Relaxed structures from a DFT study of P on N's site at the coherent twin boundary on (111) in BN (F-43m)

They can include metastable forms and reference structures, such as a clean host or a free molecule. Learned potentials proposed many of the starting structures, and made any amorphous part.

A guest at one site (B192N191P), relaxed in r2SCAN:
384
Lattice="7.6573 -4.4209 0 0 8.8419 0 0 0 33.382" pbc="T T T"
N 3.828 -2.21 1.541
N 6.381 -2.21 1.541
N 0 0 1.541
N 2.552 0 1.541
N 5.105 0 1.541
N 1.276 2.211 1.541
N 3.828 2.211 1.541
N 6.381 2.211 1.541
N 0 4.421 1.541
N 2.552 4.421 1.541
N 5.105 4.421 1.541
N 1.276 6.632 1.541
B 5.105 -2.947 2.06
B 1.276 -0.737 2.06
B 3.828 -0.737 2.06
B 6.381 -0.737 2.06
B 0 1.474 2.06
B 2.552 1.474 2.06
B 5.105 1.474 2.06
B 1.276 3.684 2.06
B 3.828 3.684 2.06
B 6.381 3.684 2.06
B 0 5.895 2.06
B 2.552 5.895 2.06
N 5.105 -2.947 3.621
N 1.276 -0.737 3.621
N 3.828 -0.737 3.621
N 6.381 -0.737 3.621
N 0 1.474 3.621
N 2.552 1.474 3.621
N 5.105 1.474 3.621
N 1.276 3.684 3.621
N 3.828 3.684 3.621
N 6.381 3.684 3.621
N 0 5.895 3.621
N 2.552 5.895 3.621
B 6.381 -3.684 4.141
B 2.552 -1.474 4.141
B 5.105 -1.474 4.141
B 1.276 0.737 4.141
B 3.828 0.737 4.141
B 6.381 0.737 4.141
B 0 2.947 4.141
B 2.552 2.947 4.141
B 5.105 2.947 4.141
B 1.276 5.158 4.141
B 3.828 5.158 4.141
B 0 7.368 4.141
N 6.381 -3.684 5.701
N 2.552 -1.474 5.702
N 5.105 -1.474 5.701
N 1.276 0.737 5.702
N 3.828 0.737 5.702
N 6.381 0.737 5.701
N 0 2.947 5.702
N 2.552 2.947 5.702
N 5.105 2.947 5.702
N 1.276 5.158 5.701
N 3.828 5.158 5.701
N 0 7.368 5.701
B 3.829 -2.21 6.221
B 6.381 -2.211 6.221
B 0 0 6.221
B 2.552 0 6.221
B 5.105 0 6.221
B 1.276 2.211 6.221
B 3.828 2.211 6.221
B 6.381 2.21 6.221
B 0 4.421 6.221
B 2.552 4.421 6.221
B 5.105 4.421 6.221
B 1.276 6.631 6.221
N 7.656 -4.421 7.781
N 3.829 -2.21 7.781
N 6.381 -2.211 7.781
N 2.552 0 7.781
N 5.105 0 7.781
N 1.276 2.211 7.781
N 3.829 2.211 7.781
N 6.381 2.21 7.781
N 0 4.421 7.781
N 2.552 4.422 7.781
N 5.104 4.421 7.781
N 1.276 6.632 7.781
B 5.105 -2.947 8.306
B 7.656 -2.947 8.305
B 1.275 -0.737 8.305
B 3.829 -0.737 8.305
B 6.382 -0.738 8.305
B 2.552 1.474 8.306
B 5.105 1.473 8.305
B 1.276 3.685 8.305
B 3.828 3.685 8.305
B 6.379 3.683 8.305
B 0 5.895 8.306
B 2.552 5.896 8.305
N 5.105 -2.947 9.882
N 7.656 -2.948 9.878
N 3.83 -0.737 9.878
N 6.384 -0.739 9.878
N 2.552 1.474 9.879
N 5.106 1.473 9.878
N 1.276 3.686 9.878
N 3.828 3.686 9.878
N 6.378 3.682 9.878
N 0 5.895 9.882
N 2.552 5.898 9.878
N 1.274 8.104 9.878
B 3.829 -2.209 10.403
B 6.382 -2.212 10.403
B 2.552 -0.002 10.399
B 5.11 -0.003 10.397
B 1.274 2.212 10.399
B 3.83 2.212 10.399
B 6.38 2.209 10.403
B 0.001 4.421 10.403
B 2.552 4.428 10.397
B 5.103 4.421 10.403
B 7.651 4.418 10.397
B 1.275 6.633 10.403
N 3.83 -2.209 11.967
N 6.382 -2.212 11.967
N 2.552 -0.004 11.956
N 5.115 -0.006 11.952
N 1.273 2.213 11.956
N 3.832 2.213 11.956
N 6.38 2.209 11.967
N 0.002 4.421 11.967
N 2.552 4.433 11.952
N 5.103 4.421 11.967
N 7.646 4.415 11.952
N 1.275 6.633 11.967
B 2.552 -1.473 12.487
B 5.108 -1.475 12.487
B 1.258 0.726 12.461
B 3.847 0.726 12.461
B 6.384 0.735 12.487
B 0 2.947 12.487
B 5.104 2.947 12.487
B 7.653 2.946 12.487
B 2.552 2.969 12.461
B 1.276 5.162 12.487
B 3.828 5.162 12.487
B 6.377 5.156 12.487
N 1.249 0.721 14.002
N 3.856 0.721 14.002
N 2.552 2.979 14.002
N 5.108 -1.477 14.055
N 7.656 -1.473 14.057
N 6.385 0.736 14.055
N 5.106 2.948 14.057
N 7.654 2.944 14.055
N 1.275 5.162 14.055
N 3.829 5.162 14.055
N 6.377 5.157 14.055
N 2.552 7.367 14.057
B 2.552 1.474 14.379
B 5.105 -2.947 14.58
B 7.646 -2.945 14.574
B 3.832 -0.747 14.574
B 6.379 -0.736 14.582
B 5.116 1.476 14.574
B 1.269 3.693 14.574
B 3.836 3.693 14.574
B 6.382 3.685 14.582
B 0 5.895 14.58
B 2.552 5.893 14.582
B 1.272 8.094 14.574
N 5.105 -2.947 16.152
N 7.597 -2.941 16.156
N 3.853 -0.792 16.156
N 6.375 -0.733 16.152
P 2.552 1.474 16.152
N 5.164 1.48 16.156
N 1.241 3.733 16.156
N 3.864 3.733 16.156
N 6.387 3.688 16.152
N 0 5.895 16.152
N 2.552 5.888 16.152
N 1.252 8.05 16.156
B 6.352 -2.207 16.676
B 2.552 -0.191 16.746
B 5.111 -0.004 16.681
B 7.64 0.024 16.676
B 6.41 2.214 16.676
B 1.111 2.306 16.746
B 3.994 2.306 16.746
B 2.552 4.429 16.681
B 5.122 4.445 16.676
B 7.651 4.417 16.681
B 1.264 6.605 16.676
B 3.84 6.605 16.676
N 0.001 0.001 18.247
N 5.104 0.001 18.247
N 2.552 4.42 18.247
N 6.372 -2.206 18.252
N 2.552 -0.042 18.294
N 7.649 0.006 18.252
N 1.24 2.232 18.294
N 3.865 2.232 18.294
N 6.39 2.215 18.252
N 5.113 4.427 18.252
N 1.275 6.621 18.252
N 3.829 6.621 18.252
B 6.381 -3.679 18.772
B 5.1 -1.476 18.772
B 7.638 -1.463 18.799
B 1.269 0.733 18.78
B 3.836 0.733 18.78
B 6.38 0.742 18.772
B 2.552 2.956 18.78
B 5.123 2.958 18.799
B 1.272 5.155 18.772
B 3.832 5.155 18.772
B 2.552 7.347 18.799
B 0.004 7.366 18.772
N 6.383 -3.682 20.338
N 5.102 -1.473 20.338
N 1.274 0.736 20.341
N 3.83 0.736 20.341
N 6.379 0.739 20.338
N 2.552 2.949 20.341
N 1.275 5.155 20.338
N 3.829 5.155 20.338
N 0.003 7.369 20.338
N 7.646 -1.467 20.352
N 5.116 2.954 20.352
N 2.552 7.355 20.352
B 5.105 -2.947 20.857
B 7.655 -2.945 20.862
B 3.828 -0.74 20.862
B 6.375 -0.733 20.864
B 2.552 1.474 20.858
B 5.107 1.476 20.862
B 1.273 3.685 20.862
B 3.831 3.685 20.862
B 6.386 3.687 20.864
B 0 5.895 20.857
B 2.552 5.888 20.864
B 1.276 8.102 20.862
N 5.105 -2.947 22.42
N 1.276 -0.737 22.423
N 3.828 -0.737 22.423
N 6.378 -0.735 22.424
N -0.001 1.474 22.423
N 2.552 1.474 22.421
N 5.105 1.474 22.423
N 1.275 3.684 22.423
N 3.829 3.684 22.423
N 6.384 3.686 22.424
N 0 5.895 22.42
N 2.552 5.891 22.424
B 6.38 -2.21 22.941
B 0.001 0.001 22.943
B 2.552 0 22.941
B 5.104 0.001 22.943
B 7.656 0.001 22.941
B 1.276 2.211 22.941
B 3.829 2.211 22.941
B 6.382 2.211 22.941
B 2.552 4.42 22.943
B 5.106 4.422 22.941
B 1.276 6.63 22.941
B 3.828 6.63 22.941
N 3.828 -2.211 24.502
N 6.38 -2.21 24.502
N 0 0 24.503
N 2.552 0 24.502
N 5.104 0 24.503
N 1.276 2.211 24.502
N 3.828 2.211 24.502
N 6.381 2.211 24.502
N -0.001 4.421 24.502
N 2.552 4.42 24.503
N 5.105 4.421 24.502
N 1.276 6.631 24.502
B 6.381 -3.684 25.026
B 2.552 -1.474 25.026
B 5.104 -1.473 25.026
B 1.276 0.737 25.026
B 3.828 0.737 25.026
B 6.381 0.737 25.026
B 0 2.947 25.026
B 2.552 2.947 25.026
B 5.105 2.947 25.026
B 1.276 5.158 25.026
B 3.828 5.158 25.026
B 0 7.368 25.026
N 6.381 -3.684 26.599
N 2.552 -1.474 26.599
N 5.105 -1.474 26.599
N 1.276 0.737 26.6
N 3.828 0.737 26.6
N 6.381 0.737 26.599
N 0 2.947 26.599
N 2.552 2.947 26.6
N 5.105 2.947 26.599
N 1.276 5.158 26.599
N 3.828 5.158 26.599
N 0 7.368 26.599
B 3.828 -2.21 27.122
B 6.381 -2.21 27.122
B 0 0 27.122
B 2.552 0 27.122
B 5.105 0 27.122
B 1.276 2.211 27.122
B 3.828 2.211 27.122
B 6.381 2.211 27.122
B 0 4.421 27.122
B 2.552 4.421 27.122
B 5.105 4.421 27.122
B 1.276 6.631 27.122
N 3.828 -2.21 28.681
N 6.381 -2.21 28.681
N 0 0 28.681
N 2.552 0 28.681
N 5.105 0 28.681
N 1.276 2.211 28.681
N 3.828 2.211 28.681
N 6.381 2.211 28.681
N 0 4.421 28.681
N 2.552 4.421 28.681
N 5.105 4.421 28.681
N 1.276 6.632 28.681
B 5.105 -2.947 29.201
B 1.276 -0.737 29.201
B 3.828 -0.737 29.201
B 6.381 -0.737 29.201
B 0 1.474 29.201
B 2.552 1.474 29.201
B 5.105 1.474 29.201
B 1.276 3.684 29.201
B 3.828 3.684 29.201
B 6.381 3.684 29.201
B 0 5.895 29.201
B 2.552 5.895 29.201
N 5.105 -2.947 30.762
N 1.276 -0.737 30.762
N 3.828 -0.737 30.762
N 6.381 -0.737 30.762
N 0 1.474 30.762
N 2.552 1.474 30.762
N 5.105 1.474 30.762
N 1.276 3.684 30.762
N 3.828 3.684 30.762
N 6.381 3.684 30.762
N 0 5.895 30.762
N 2.552 5.895 30.762
B 6.381 -3.684 31.282
B 2.552 -1.474 31.282
B 5.105 -1.474 31.282
B 1.276 0.737 31.282
B 3.828 0.737 31.282
B 6.381 0.737 31.282
B 0 2.947 31.282
B 2.552 2.947 31.282
B 5.105 2.947 31.282
B 1.276 5.158 31.282
B 3.828 5.158 31.282
B 0 7.368 31.282
N 6.381 -3.684 32.842
N 2.552 -1.474 32.842
N 5.105 -1.474 32.842
N 1.276 0.737 32.842
N 3.828 0.737 32.842
N 6.381 0.737 32.842
N 0 2.947 32.842
N 2.552 2.947 32.842
N 5.105 2.947 32.842
N 1.276 5.158 32.842
N 3.828 5.158 32.842
N 0 7.368 32.842
B 3.828 -2.21 33.362
B 6.381 -2.21 33.362
B 0 0 33.362
B 2.552 0 33.362
B 5.105 0 33.362
B 1.276 2.211 33.362
B 3.828 2.211 33.362
B 6.381 2.211 33.362
B 0 4.421 33.362
B 2.552 4.421 33.362
B 5.105 4.421 33.362
B 1.276 6.632 33.362

A guest at one site (B192N191P), relaxed in r2SCAN:
384
Lattice="7.6573 -4.4209 0 0 8.8419 0 0 0 33.382" pbc="T T T"
N 3.835 -2.214 1.546
N 6.357 -2.155 1.549
P 0 0 1.545
N 2.612 -0.006 1.549
N 5.105 0 1.546
N 3.823 2.207 1.546
N 6.346 2.162 1.549
N 1.301 2.265 1.549
N 0 4.428 1.546
N 2.553 4.421 1.546
N 5.046 4.415 1.549
N 1.312 6.583 1.549
B 5.099 -2.943 2.074
B 1.442 -0.832 2.139
B 3.858 -0.74 2.069
B 6.37 -0.71 2.069
B 2.559 1.478 2.074
B 5.088 1.45 2.069
B 0 1.665 2.139
B 6.216 3.589 2.139
B 1.288 3.711 2.069
B 3.8 3.681 2.069
B 0 5.887 2.074
B 2.57 5.871 2.069
N 5.106 -2.948 3.641
N 3.838 -0.741 3.645
N 6.381 -0.726 3.645
N 2.552 1.473 3.641
N 5.097 1.468 3.645
N 1.277 3.695 3.645
N 3.82 3.68 3.645
N 0 5.896 3.641
N 2.561 5.889 3.645
N 1.313 -0.758 3.688
N 0 1.516 3.688
N 6.345 3.663 3.688
B 6.374 -3.68 4.174
B 2.572 -1.484 4.192
B 5.11 -1.471 4.166
B 1.284 0.741 4.174
B 3.828 0.732 4.166
B 6.377 0.74 4.166
B 2.548 2.95 4.166
B 5.086 2.937 4.192
B 0 2.969 4.192
B 1.28 5.161 4.166
B 3.829 5.153 4.166
B 0 7.36 4.174
N 6.38 -3.683 5.735
N 2.564 -1.48 5.745
N 5.108 -1.474 5.731
N 1.278 0.738 5.735
N 3.827 0.735 5.731
N 6.38 0.74 5.731
N 2.55 2.947 5.731
N 5.094 2.941 5.745
N 0 2.961 5.745
N 1.277 5.161 5.731
N 3.831 5.156 5.731
N 0 7.367 5.735
B 3.834 -2.213 6.258
B 6.382 -2.207 6.256
B 0 0 6.252
B 2.555 -0.002 6.256
B 5.105 0 6.251
B 1.276 2.214 6.256
B 3.823 2.207 6.258
B 6.379 2.21 6.256
B 0 4.428 6.258
B 2.553 4.421 6.251
B 5.103 4.419 6.256
B 1.279 6.63 6.256
N 3.832 -2.212 7.817
N 6.382 -2.21 7.816
N 0 0 7.814
N 2.553 0 7.816
N 5.105 0 7.813
N 1.276 2.211 7.816
N 3.826 2.209 7.817
N 6.381 2.211 7.816
N 0 4.425 7.817
N 2.553 4.421 7.813
N 5.105 4.421 7.816
N 1.277 6.631 7.816
B 5.106 -2.948 8.341
B 1.277 -0.737 8.339
B 3.83 -0.737 8.339
B 6.381 -0.736 8.339
B 0 1.474 8.339
B 2.552 1.473 8.341
B 5.104 1.473 8.339
B 1.276 3.685 8.339
B 3.828 3.684 8.339
B 6.381 3.684 8.339
B 0 5.896 8.341
B 2.554 5.894 8.339
N 5.106 -2.947 9.914
N 1.276 -0.737 9.913
N 3.829 -0.737 9.913
N 6.381 -0.736 9.913
N 0 1.474 9.913
N 2.552 1.474 9.914
N 5.105 1.474 9.913
N 1.277 3.685 9.913
N 3.829 3.684 9.913
N 6.381 3.684 9.913
N 0 5.895 9.914
N 2.553 5.895 9.913
B 3.829 -2.21 10.435
B 6.382 -2.21 10.436
B 0 0 10.435
B 2.553 0 10.436
B 5.105 0 10.435
B 1.276 2.211 10.435
B 3.829 2.211 10.435
B 6.381 2.211 10.435
B 0 4.421 10.435
B 2.553 4.421 10.435
B 5.105 4.421 10.435
B 1.277 6.632 10.435
N 3.829 -2.21 11.995
N 6.381 -2.21 11.995
N 0 0 11.995
N 2.553 0 11.995
N 5.105 0 11.995
N 1.276 2.211 11.995
N 3.829 2.211 11.995
N 6.381 2.211 11.995
N 0 4.421 11.995
N 2.553 4.421 11.995
N 5.105 4.421 11.995
N 1.277 6.632 11.995
B 6.381 -3.684 12.515
B 2.553 -1.473 12.515
B 5.105 -1.473 12.515
B 1.276 0.737 12.515
B 3.829 0.737 12.515
B 6.381 0.737 12.515
B 0 2.948 12.515
B 2.553 2.947 12.515
B 5.105 2.947 12.515
B 1.277 5.158 12.515
B 3.829 5.158 12.515
B 0 7.368 12.515
N 6.381 -3.684 14.076
N 2.553 -1.473 14.076
N 5.105 -1.473 14.076
N 1.276 0.737 14.076
N 3.829 0.737 14.076
N 6.381 0.737 14.076
N 0 2.948 14.076
N 2.553 2.947 14.076
N 5.105 2.947 14.076
N 1.276 5.158 14.076
N 3.829 5.158 14.076
N 0 7.368 14.076
B 5.105 -2.947 14.595
B 1.276 -0.737 14.595
B 3.829 -0.737 14.595
B 6.381 -0.737 14.595
B 0 1.474 14.595
B 2.553 1.474 14.595
B 5.105 1.474 14.595
B 1.276 3.684 14.595
B 3.829 3.684 14.595
B 6.381 3.684 14.595
B 0 5.895 14.595
B 2.553 5.895 14.595
N 5.105 -2.947 16.156
N 1.276 -0.737 16.156
N 3.829 -0.737 16.156
N 6.381 -0.737 16.156
N 0 1.474 16.156
N 2.553 1.474 16.156
N 5.105 1.474 16.156
N 1.276 3.684 16.156
N 3.829 3.684 16.156
N 6.381 3.684 16.156
N 0 5.895 16.156
N 2.553 5.895 16.156
B 3.829 -2.21 16.676
B 6.381 -2.21 16.676
B 0 0 16.676
B 2.553 0 16.676
B 5.105 0 16.676
B 1.276 2.211 16.676
B 3.829 2.211 16.676
B 6.381 2.211 16.676
B 0 4.421 16.676
B 2.553 4.421 16.676
B 5.105 4.421 16.676
B 1.276 6.632 16.676
N 3.829 -2.21 18.237
N 6.381 -2.21 18.237
N 0 0 18.237
N 2.553 0 18.237
N 5.105 0 18.237
N 1.276 2.211 18.237
N 3.829 2.211 18.237
N 6.381 2.211 18.237
N 0 4.421 18.237
N 2.553 4.421 18.237
N 5.105 4.421 18.237
N 1.276 6.632 18.237
B 6.381 -3.684 18.756
B 2.553 -1.473 18.756
B 5.105 -1.473 18.756
B 1.276 0.737 18.756
B 3.829 0.737 18.756
B 6.381 0.737 18.756
B 0 2.947 18.756
B 2.553 2.947 18.756
B 5.105 2.947 18.756
B 1.276 5.158 18.756
B 3.829 5.158 18.756
B 0 7.368 18.756
N 6.381 -3.684 20.317
N 2.553 -1.473 20.317
N 5.105 -1.473 20.317
N 1.276 0.737 20.317
N 3.829 0.737 20.317
N 6.381 0.737 20.317
N 0 2.947 20.317
N 2.553 2.947 20.317
N 5.105 2.947 20.317
N 1.276 5.158 20.317
N 3.829 5.158 20.317
N 0 7.368 20.317
B 5.105 -2.947 20.836
B 1.276 -0.737 20.836
B 3.829 -0.737 20.836
B 6.381 -0.737 20.836
B 0 1.474 20.836
B 2.553 1.474 20.836
B 5.105 1.474 20.836
B 1.276 3.684 20.836
B 3.829 3.684 20.836
B 6.381 3.684 20.836
B 0 5.895 20.836
B 2.553 5.895 20.836
N 5.105 -2.947 22.397
N 1.276 -0.737 22.397
N 3.829 -0.737 22.397
N 6.381 -0.737 22.397
N 0 1.474 22.397
N 2.553 1.474 22.397
N 5.105 1.474 22.397
N 1.276 3.684 22.397
N 3.829 3.684 22.397
N 6.381 3.684 22.397
N 0 5.895 22.397
N 2.553 5.895 22.397
B 3.829 -2.21 22.916
B 6.381 -2.21 22.916
B 0 0 22.917
B 2.553 0 22.916
B 5.105 0 22.916
B 1.277 2.211 22.916
B 3.829 2.211 22.916
B 6.381 2.211 22.916
B 0 4.421 22.916
B 2.553 4.421 22.916
B 5.105 4.421 22.916
B 1.276 6.632 22.916
N 3.829 -2.21 24.477
N 6.381 -2.21 24.477
N 0 0 24.477
N 2.553 0 24.477
N 5.105 0 24.477
N 1.277 2.211 24.477
N 3.829 2.211 24.477
N 6.381 2.21 24.477
N 0 4.421 24.477
N 2.553 4.421 24.477
N 5.105 4.421 24.477
N 1.276 6.631 24.477
B 6.381 -3.684 25.001
B 2.552 -1.473 25
B 5.105 -1.473 25.001
B 1.277 0.737 25.001
B 3.829 0.737 25.001
B 6.381 0.737 25.001
B 0 2.947 25
B 2.553 2.948 25.001
B 5.105 2.948 25
B 1.276 5.158 25.001
B 3.829 5.158 25.001
B 0 7.368 25.001
N 6.381 -3.684 26.574
N 2.552 -1.473 26.573
N 5.104 -1.473 26.574
N 1.277 0.737 26.574
N 3.83 0.737 26.574
N 6.381 0.736 26.574
N 0 2.947 26.573
N 2.553 2.948 26.574
N 5.106 2.948 26.573
N 1.276 5.157 26.574
N 3.828 5.158 26.574
N 0 7.368 26.574
B 3.827 -2.209 27.096
B 6.381 -2.21 27.096
B 0 0 27.097
B 2.553 0.001 27.096
B 5.105 0 27.097
B 1.277 2.211 27.096
B 3.831 2.212 27.096
B 6.381 2.21 27.096
B 0 4.419 27.096
B 2.553 4.421 27.097
B 5.105 4.421 27.096
B 1.276 6.631 27.096
N 3.826 -2.208 28.655
N 6.38 -2.209 28.655
N 0 0 28.656
N 2.554 0.001 28.655
N 5.105 0 28.659
N 1.278 2.211 28.655
N 3.832 2.213 28.655
N 6.381 2.209 28.655
N 0 4.417 28.655
N 2.553 4.421 28.659
N 5.104 4.422 28.655
N 1.276 6.63 28.655
B 5.099 -2.944 29.172
B 1.278 -0.738 29.174
B 3.828 -0.735 29.178
B 6.381 -0.738 29.178
B 0 1.476 29.174
B 2.558 1.477 29.172
B 5.107 1.474 29.178
B 1.277 3.683 29.178
B 3.83 3.685 29.178
B 6.38 3.683 29.174
B 0 5.888 29.172
B 2.551 5.895 29.178
N 5.094 -2.941 30.727
N 1.28 -0.739 30.732
N 3.828 -0.735 30.743
N 6.38 -0.738 30.743
N 0 1.478 30.732
N 2.563 1.48 30.727
N 5.107 1.474 30.743
N 1.278 3.683 30.743
N 3.83 3.686 30.743
N 6.378 3.682 30.732
N 0 5.882 30.727
N 2.551 5.895 30.743
B 6.363 -3.673 31.237
B 1.295 0.748 31.237
B 0 7.347 31.237
B 2.552 -1.473 31.263
B 5.102 -1.471 31.262
B 3.832 0.739 31.262
B 6.381 0.733 31.262
B 0 2.947 31.263
B 2.556 2.949 31.262
B 5.106 2.948 31.263
B 1.276 5.154 31.262
B 3.825 5.16 31.262
N 6.354 -3.668 32.778
N 2.554 -1.474 32.833
N 5.102 -1.47 32.83
N 3.833 0.738 32.83
N 6.38 0.733 32.83
N 1.304 0.753 32.778
N 0 2.949 32.833
N 5.104 2.947 32.833
N 2.556 2.951 32.83
N 1.277 5.154 32.83
N 3.825 5.159 32.83
N 0 7.337 32.778
B 0 0 33.154
B 6.378 -2.2 33.35
B 2.564 -0.002 33.35
B 1.28 2.221 33.35
B 6.374 2.202 33.35
B 5.094 4.419 33.35
B 1.284 6.623 33.35
B 3.831 -2.211 33.358
B 5.105 0 33.355
B 3.827 2.21 33.358
B 0 4.423 33.358
B 2.553 4.421 33.355
